Relaxed structures from a DFT study of these cases:
- dicarbonyl(cyclopentadienyl)cobalt adsorbed on bare W(110)
- the reaction CoCp(CO)2 → Co(C5H5)(CO)* + CO* (CoCp(CO)2 = dicarbonyl(cyclopentadienyl)cobalt) on bare W(110)
- the reaction CoCp(CO)2 → C7H4CoO2* + H* (by C-H scission; CoCp(CO)2 = dicarbonyl(cyclopentadienyl)cobalt) on bare W(110)

They can include metastable forms and reference structures, such as a clean host or a free molecule. Learned potentials proposed many of the starting structures, and made any amorphous part.

A slab (C7CoH5O2W64), relaxed in r2SCAN+rVV10 with the first 32 atoms held:
79
Lattice="10.9511 0 0 -3.6504 10.3248 0 0 0 27.5" pbc="T T F"
W 0.913 1.291 6
W 3.65 1.291 6
W 6.388 1.291 6
W 9.126 1.291 6
W 0 3.872 6
W 2.738 3.872 6
W 5.476 3.872 6
W 8.213 3.872 6
W -0.913 6.453 6
W 1.825 6.453 6
W 4.563 6.453 6
W 7.301 6.453 6
W -1.825 9.034 6
W 0.913 9.034 6
W 3.65 9.034 6
W 6.388 9.034 6
W 0 0 8.235
W 2.738 0 8.235
W 5.476 0 8.235
W 8.213 0 8.235
W -0.913 2.581 8.235
W 1.825 2.581 8.235
W 4.563 2.581 8.235
W 7.301 2.581 8.235
W -1.825 5.162 8.235
W 0.913 5.162 8.235
W 3.65 5.162 8.235
W 6.388 5.162 8.235
W -2.738 7.744 8.235
W 0 7.744 8.235
W 2.738 7.744 8.235
W 5.476 7.744 8.235
W 0.886 1.254 10.435
W 2.763 3.908 10.435
W 3.652 1.29 10.493
W 6.366 1.302 10.489
W 9.114 1.278 10.479
W 0.007 3.867 10.498
W 5.476 3.881 10.496
W 8.229 3.858 10.486
W -0.895 6.443 10.486
W 7.318 6.441 10.48
W 1.833 6.468 10.479
W 4.577 6.477 10.458
W -1.834 9.03 10.495
W 3.632 9.047 10.479
W 6.37 9.013 10.458
W 0.895 9.051 10.489
W 1.858 2.558 12.528
W 8.204 0.005 12.627
W 7.299 2.597 12.647
W 6.433 5.173 12.629
W -0.015 7.74 12.647
W 5.477 7.743 12.608
W 8.219 7.698 12.629
W 2.73 7.751 12.627
W 5.404 0.051 12.653
W 10.017 2.554 12.743
W -1.803 5.147 12.66
W 0.931 5.191 12.744
W 3.661 5.216 12.663
W 7.254 10.297 12.664
W 4.593 2.614 12.755
W -0.934 10.286 12.754
C 0.686 1.575 13.967
C 2.404 3.983 13.965
O 1.147 0.356 14.405
O 3.706 3.961 14.406
Co 0.816 3.299 14.791
H 9.127 3.566 15.861
H -0.217 5.738 15.872
C -0.775 3.584 16.116
C 0.072 4.729 16.122
C 0.015 2.458 16.502
C 1.378 4.301 16.512
H -0.331 1.437 16.551
H 2.253 4.929 16.568
C 1.343 2.9 16.757
H 2.179 2.28 17.036

A slab (C7CoH5O2W64), relaxed in r2SCAN+rVV10 with the first 32 atoms held:
79
Lattice="10.9511 0 0 -3.6504 10.3248 0 0 0 27.5" pbc="T T F"
W 0.913 1.291 6
W 3.65 1.291 6
W 6.388 1.291 6
W 9.126 1.291 6
W 0 3.872 6
W 2.738 3.872 6
W 5.476 3.872 6
W 8.213 3.872 6
W -0.913 6.453 6
W 1.825 6.453 6
W 4.563 6.453 6
W 7.301 6.453 6
W -1.825 9.034 6
W 0.913 9.034 6
W 3.65 9.034 6
W 6.388 9.034 6
W 0 0 8.235
W 2.738 0 8.235
W 5.476 0 8.235
W 8.213 0 8.235
W -0.913 2.581 8.235
W 1.825 2.581 8.235
W 4.563 2.581 8.235
W 7.301 2.581 8.235
W -1.825 5.162 8.235
W 0.913 5.162 8.235
W 3.65 5.162 8.235
W 6.388 5.162 8.235
W -2.738 7.744 8.235
W 0 7.744 8.235
W 2.738 7.744 8.235
W 5.476 7.744 8.235
W 0.938 1.282 10.496
W 3.67 1.308 10.456
W 6.398 1.304 10.469
W 9.138 1.289 10.477
W -0.002 3.855 10.456
W 2.719 3.886 10.493
W 5.47 3.883 10.477
W 8.209 3.866 10.475
W -0.929 6.43 10.451
W 7.285 6.445 10.455
W 1.816 6.458 10.485
W 4.546 6.475 10.495
W -1.818 9.027 10.485
W 6.408 9.021 10.493
W 0.927 9.055 10.481
W 3.66 9.059 10.456
W 10.929 0.037 12.648
W -0.902 2.571 12.629
W 1.837 2.575 12.646
W 4.555 2.596 12.623
W 7.294 2.572 12.629
W 9.115 5.147 12.593
W 3.692 5.154 12.648
W 6.374 5.169 12.628
W -0.02 7.715 12.58
W 5.465 7.752 12.646
W 4.579 10.322 12.623
W 2.761 0.005 12.748
W 5.504 0.04 12.682
W 2.734 7.767 12.749
W 0.884 5.167 12.77
W -2.724 7.72 12.77
C 1.45 6.916 14.109
C -1.263 8.833 14.108
O 1.134 5.802 14.741
O -2.211 8.165 14.739
Co 0.756 8.825 14.659
H 6.023 0.786 15.392
C 1.786 10.285 15.769
H 3.383 0.822 15.917
H 3.276 8.63 15.929
C 2.269 8.984 16.087
C 0.398 10.314 16.081
C 1.182 8.223 16.623
C 0.034 9.039 16.619
H 1.224 7.185 16.916
H -0.961 8.739 16.905

A slab (C7CoH5O2W64), relaxed in r2SCAN+rVV10 with the first 32 atoms held:
79
Lattice="10.9511 0 0 -3.6504 10.3248 0 0 0 27.5" pbc="T T F"
W 0.913 1.291 6
W 3.65 1.291 6
W 6.388 1.291 6
W 9.126 1.291 6
W 0 3.872 6
W 2.738 3.872 6
W 5.476 3.872 6
W 8.213 3.872 6
W -0.913 6.453 6
W 1.825 6.453 6
W 4.563 6.453 6
W 7.301 6.453 6
W -1.825 9.034 6
W 0.913 9.034 6
W 3.65 9.034 6
W 6.388 9.034 6
W 0 0 8.235
W 2.738 0 8.235
W 5.476 0 8.235
W 8.213 0 8.235
W -0.913 2.581 8.235
W 1.825 2.581 8.235
W 4.563 2.581 8.235
W 7.301 2.581 8.235
W -1.825 5.162 8.235
W 0.913 5.162 8.235
W 3.65 5.162 8.235
W 6.388 5.162 8.235
W -2.738 7.744 8.235
W 0 7.744 8.235
W 2.738 7.744 8.235
W 5.476 7.744 8.235
W 1.804 6.415 10.433
W 0.926 1.29 10.482
W 3.667 1.279 10.487
W 6.401 1.28 10.492
W 9.144 1.308 10.451
W -0.001 3.867 10.477
W 2.739 3.858 10.473
W 5.466 3.871 10.477
W 8.203 3.881 10.476
W -0.927 6.448 10.469
W 4.562 6.447 10.517
W 7.282 6.473 10.487
W -1.826 9.038 10.479
W 0.913 9.034 10.479
W 3.663 9.037 10.477
W 6.382 9.052 10.472
W 10.946 0 12.631
W -0.905 2.581 12.622
W 1.847 2.589 12.636
W 4.591 2.563 12.624
W 7.313 2.603 12.619
W -1.8 5.171 12.638
W 0.892 5.155 12.621
W -0.032 7.739 12.633
W 2.609 7.665 12.585
W 8.192 7.757 12.63
W 5.487 0.011 12.749
W 8.263 0.038 12.663
W 6.451 5.129 12.718
W 3.641 5.152 12.71
W -0.871 10.318 12.651
W 5.47 7.785 12.798
C 3.761 8.722 13.931
C 5.264 6.081 14.229
O 3.367 9.978 14.357
O 6.138 5.354 14.825
Co 3.843 7.049 14.893
H 1.496 5.625 15.697
H 1.531 8.305 15.935
C 2.318 6.221 16.064
C 2.33 7.633 16.208
H 3.923 4.705 16.418
C 3.594 5.732 16.463
C 3.612 8.017 16.715
C 4.388 6.845 16.88
H 3.939 9.03 16.887
H 5.419 6.798 17.191

A slab (C7CoH5O2W64), relaxed in r2SCAN+rVV10 with the first 32 atoms held:
79
Lattice="10.9511 0 0 -3.6504 10.3248 0 0 0 27.5" pbc="T T F"
W 0.913 1.291 6
W 3.65 1.291 6
W 6.388 1.291 6
W 9.126 1.291 6
W 0 3.872 6
W 2.738 3.872 6
W 5.476 3.872 6
W 8.213 3.872 6
W -0.913 6.453 6
W 1.825 6.453 6
W 4.563 6.453 6
W 7.301 6.453 6
W -1.825 9.034 6
W 0.913 9.034 6
W 3.65 9.034 6
W 6.388 9.034 6
W 0 0 8.235
W 2.738 0 8.235
W 5.476 0 8.235
W 8.213 0 8.235
W -0.913 2.581 8.235
W 1.825 2.581 8.235
W 4.563 2.581 8.235
W 7.301 2.581 8.235
W -1.825 5.162 8.235
W 0.913 5.162 8.235
W 3.65 5.162 8.235
W 6.388 5.162 8.235
W -2.738 7.744 8.235
W 0 7.744 8.235
W 2.738 7.744 8.235
W 5.476 7.744 8.235
W 7.322 6.491 10.434
W 0.899 1.291 10.482
W 3.632 1.273 10.45
W 6.376 1.301 10.492
W 9.109 1.302 10.487
W 0.001 3.867 10.479
W 2.744 3.853 10.472
W 5.463 3.869 10.477
W 8.213 3.872 10.479
W 1.845 6.433 10.487
W -0.897 6.458 10.469
W 4.564 6.459 10.517
W -1.824 9.039 10.477
W 0.923 9.025 10.477
W 3.66 9.034 10.477
W 6.387 9.048 10.473
W 2.73 0 12.622
W 8.186 0.018 12.625
W 1.83 2.581 12.631
W 0.934 5.148 12.63
W -1.793 5.167 12.633
W 6.517 5.241 12.585
W -0.024 7.735 12.638
W -2.717 7.751 12.621
W 1.814 10.303 12.619
W 7.279 10.317 12.637
W 4.513 2.543 12.663
W 7.29 2.57 12.749
W 9.997 2.588 12.651
W 2.675 7.777 12.719
W 5.485 7.754 12.71
W 3.656 5.12 12.798
C 5.364 4.184 13.931
C 3.863 6.826 14.229
O 5.759 2.928 14.357
O 2.988 7.552 14.825
Co 5.283 5.857 14.893
H 7.628 7.281 15.702
H 7.595 4.6 15.935
C 6.806 6.684 16.067
C 6.795 5.272 16.209
H 5.2 8.198 16.423
C 5.53 7.171 16.466
C 5.513 4.886 16.714
H 5.187 3.872 16.885
C 4.737 6.057 16.881
H 3.705 6.102 17.192

A slab (C7CoH5O2W64), relaxed in r2SCAN+rVV10 with the first 32 atoms held:
79
Lattice="10.9511 0 0 -3.6504 10.3248 0 0 0 27.5" pbc="T T F"
W 0.913 1.291 6
W 3.65 1.291 6
W 6.388 1.291 6
W 9.126 1.291 6
W 0 3.872 6
W 2.738 3.872 6
W 5.476 3.872 6
W 8.213 3.872 6
W -0.913 6.453 6
W 1.825 6.453 6
W 4.563 6.453 6
W 7.301 6.453 6
W -1.825 9.034 6
W 0.913 9.034 6
W 3.65 9.034 6
W 6.388 9.034 6
W 0 0 8.235
W 2.738 0 8.235
W 5.476 0 8.235
W 8.213 0 8.235
W -0.913 2.581 8.235
W 1.825 2.581 8.235
W 4.563 2.581 8.235
W 7.301 2.581 8.235
W -1.825 5.162 8.235
W 0.913 5.162 8.235
W 3.65 5.162 8.235
W 6.388 5.162 8.235
W -2.738 7.744 8.235
W 0 7.744 8.235
W 2.738 7.744 8.235
W 5.476 7.744 8.235
W 3.617 1.253 10.439
W 0.908 1.273 10.478
W 6.382 1.299 10.49
W 9.107 1.307 10.478
W 0.005 3.869 10.479
W 2.751 3.872 10.49
W 5.485 3.883 10.471
W 8.202 3.88 10.499
W -0.896 6.448 10.479
W 1.842 6.443 10.483
W 4.58 6.462 10.473
W 7.313 6.475 10.459
W -1.83 9.017 10.468
W 0.901 9.027 10.483
W 3.651 9.038 10.473
W 6.381 9.047 10.478
W 8.19 0.042 12.643
W 10.931 0.012 12.613
W 4.532 2.451 12.624
W 10.012 2.609 12.642
W -1.772 5.182 12.628
W -2.726 7.748 12.613
W 0.022 7.743 12.646
W 2.762 7.716 12.639
W 5.485 7.747 12.629
W 1.874 10.278 12.631
W 1.765 2.629 12.677
W 0.921 5.185 12.669
W 3.681 5.184 12.726
W 6.396 5.225 12.673
W 7.312 2.605 12.764
W -0.915 10.304 12.754
C 5.137 3.914 13.933
C 3.023 1.716 14.141
O 6.446 3.94 14.381
O 2.954 0.573 14.766
Co 3.44 3.461 14.801
H 1.011 4.689 15.707
H 3.282 6.15 15.777
C 1.987 4.343 16.02
C 3.181 5.113 16.057
H 1.613 2.194 16.508
C 2.3 3.026 16.47
C 4.23 4.261 16.532
H 5.268 4.541 16.63
C 3.684 2.979 16.802
H 4.226 2.111 17.141

A slab (C7CoH5O2W64), relaxed in r2SCAN+rVV10 with the first 32 atoms held:
79
Lattice="10.9511 0 0 -3.6504 10.3248 0 0 0 27.5" pbc="T T F"
W 0.913 1.291 6
W 3.65 1.291 6
W 6.388 1.291 6
W 9.126 1.291 6
W 0 3.872 6
W 2.738 3.872 6
W 5.476 3.872 6
W 8.213 3.872 6
W -0.913 6.453 6
W 1.825 6.453 6
W 4.563 6.453 6
W 7.301 6.453 6
W -1.825 9.034 6
W 0.913 9.034 6
W 3.65 9.034 6
W 6.388 9.034 6
W 0 0 8.235
W 2.738 0 8.235
W 5.476 0 8.235
W 8.213 0 8.235
W -0.913 2.581 8.235
W 1.825 2.581 8.235
W 4.563 2.581 8.235
W 7.301 2.581 8.235
W -1.825 5.162 8.235
W 0.913 5.162 8.235
W 3.65 5.162 8.235
W 6.388 5.162 8.235
W -2.738 7.744 8.235
W 0 7.744 8.235
W 2.738 7.744 8.235
W 5.476 7.744 8.235
W 0.938 1.283 10.495
W 3.67 1.308 10.455
W 6.397 1.304 10.47
W 9.137 1.289 10.478
W -0.002 3.855 10.456
W 2.719 3.886 10.494
W 5.471 3.882 10.478
W 8.209 3.866 10.476
W -0.929 6.429 10.452
W 7.285 6.445 10.456
W 1.816 6.457 10.485
W 4.548 6.474 10.495
W -1.818 9.027 10.485
W 6.409 9.021 10.494
W 0.927 9.055 10.478
W 3.661 9.059 10.454
W 10.93 0.038 12.647
W -0.903 2.572 12.629
W 1.836 2.576 12.648
W 4.555 2.592 12.625
W 7.292 2.568 12.634
W 9.115 5.147 12.593
W 3.693 5.154 12.648
W 6.376 5.167 12.629
W -0.019 7.717 12.579
W 5.468 7.751 12.647
W 4.578 10.32 12.623
W 2.763 0.009 12.743
W 5.501 0.035 12.677
W 2.738 7.771 12.74
W 0.886 5.168 12.773
W -2.723 7.72 12.773
C 1.448 6.928 14.103
C -1.251 8.835 14.106
O 1.152 5.816 14.744
O -2.203 8.173 14.739
Co 0.749 8.812 14.671
H 3.088 10.249 15.607
H 4.351 1.172 15.726
C 2.152 9.807 15.908
C 4.547 0.142 15.982
C 1.957 8.459 16.333
H 2.715 7.692 16.355
C -0.065 9.526 16.462
H -1.119 9.716 16.593
C 0.586 8.287 16.679
H 0.122 7.365 16.993

A slab (C7CoH5O2W64), relaxed in r2SCAN+rVV10 with the first 32 atoms held:
79
Lattice="10.9511 0 0 -3.6504 10.3248 0 0 0 27.5" pbc="T T F"
W 0.913 1.291 6
W 3.65 1.291 6
W 6.388 1.291 6
W 9.126 1.291 6
W 0 3.872 6
W 2.738 3.872 6
W 5.476 3.872 6
W 8.213 3.872 6
W -0.913 6.453 6
W 1.825 6.453 6
W 4.563 6.453 6
W 7.301 6.453 6
W -1.825 9.034 6
W 0.913 9.034 6
W 3.65 9.034 6
W 6.388 9.034 6
W 0 0 8.235
W 2.738 0 8.235
W 5.476 0 8.235
W 8.213 0 8.235
W -0.913 2.581 8.235
W 1.825 2.581 8.235
W 4.563 2.581 8.235
W 7.301 2.581 8.235
W -1.825 5.162 8.235
W 0.913 5.162 8.235
W 3.65 5.162 8.235
W 6.388 5.162 8.235
W -2.738 7.744 8.235
W 0 7.744 8.235
W 2.738 7.744 8.235
W 5.476 7.744 8.235
W 9.111 1.269 10.444
W 0.894 1.274 10.476
W 3.636 1.287 10.487
W 6.383 1.29 10.475
W 0.015 3.861 10.48
W 2.735 3.881 10.501
W 5.474 3.902 10.45
W 8.226 3.862 10.48
W -0.903 6.441 10.481
W 1.852 6.457 10.479
W 4.566 6.468 10.466
W 7.307 6.454 10.476
W -1.831 9.024 10.461
W 0.903 9.042 10.488
W 3.637 9.039 10.486
W 6.387 9.027 10.484
W 8.206 0.032 12.623
W 4.664 2.574 12.606
W 7.314 2.589 12.627
W 6.386 5.167 12.606
W -2.735 7.737 12.631
W -0.013 7.742 12.621
W 5.458 7.741 12.631
W 2.726 7.76 12.625
W 7.3 10.311 12.624
W 5.468 0.007 12.712
W -0.874 2.604 12.724
W 1.832 2.553 12.726
W 0.878 5.209 12.706
W 9.079 5.171 12.65
W -0.932 10.311 12.693
W 3.636 5.131 12.808
C 3.186 3.334 14.113
C -0.1 3.807 14.111
Co 3.623 1.514 14.554
O 3.394 4.471 14.751
O 0.425 4.695 14.827
H 1.909 9.886 15.36
H -0.708 9.205 15.503
C 4.748 0.212 15.672
C -0.289 10.166 15.763
C 4.883 1.535 16.19
H 5.798 2.105 16.24
C 2.656 0.938 16.324
H 1.589 0.99 16.482
C 3.591 1.979 16.581
H 3.351 2.965 16.948

A slab (C7CoH5O2W64), relaxed in r2SCAN+rVV10 with the first 32 atoms held:
79
Lattice="10.9511 0 0 -3.6504 10.3248 0 0 0 27.5" pbc="T T F"
W 0.913 1.291 6
W 3.65 1.291 6
W 6.388 1.291 6
W 9.126 1.291 6
W 0 3.872 6
W 2.738 3.872 6
W 5.476 3.872 6
W 8.213 3.872 6
W -0.913 6.453 6
W 1.825 6.453 6
W 4.563 6.453 6
W 7.301 6.453 6
W -1.825 9.034 6
W 0.913 9.034 6
W 3.65 9.034 6
W 6.388 9.034 6
W 0 0 8.235
W 2.738 0 8.235
W 5.476 0 8.235
W 8.213 0 8.235
W -0.913 2.581 8.235
W 1.825 2.581 8.235
W 4.563 2.581 8.235
W 7.301 2.581 8.235
W -1.825 5.162 8.235
W 0.913 5.162 8.235
W 3.65 5.162 8.235
W 6.388 5.162 8.235
W -2.738 7.744 8.235
W 0 7.744 8.235
W 2.738 7.744 8.235
W 5.476 7.744 8.235
W 3.634 1.275 10.449
W 0.919 1.265 10.469
W 6.389 1.294 10.468
W 9.124 1.293 10.469
W 0.008 3.857 10.464
W 2.732 3.886 10.485
W 5.47 3.888 10.486
W 8.201 3.885 10.494
W -0.894 6.431 10.489
W 1.827 6.443 10.472
W 4.571 6.465 10.486
W 7.313 6.458 10.453
W -1.826 9.02 10.459
W 0.906 9.033 10.496
W 3.651 9.039 10.455
W 6.388 9.031 10.477
W 5.53 0.01 12.613
W 8.214 0.003 12.617
W 4.636 2.543 12.64
W 7.349 2.54 12.648
W -0.91 2.583 12.625
W 9.126 5.146 12.633
W -2.723 7.735 12.614
W 5.509 7.743 12.597
W -0.031 7.769 12.637
W 7.295 10.318 12.607
W 1.777 2.57 12.65
W 3.606 5.221 12.735
W 2.747 0.014 12.765
W 0.894 5.143 12.816
W 6.383 5.172 12.768
W 2.737 7.755 12.755
C 5.057 4.008 14.16
C 2.848 1.714 14.294
Co 3.294 3.489 14.508
C 1.086 7.164 14.613
O 3.006 0.552 14.811
O 6.001 4.679 14.77
C 2.506 5.327 14.941
C 1.066 5.706 14.901
C 3.31 6.578 14.868
C 2.419 7.721 14.902
H 0.202 7.778 14.889
H 4.311 6.607 15.283
H 2.594 8.605 15.499
H 0.387 5.299 15.643
H 2.784 4.62 15.797
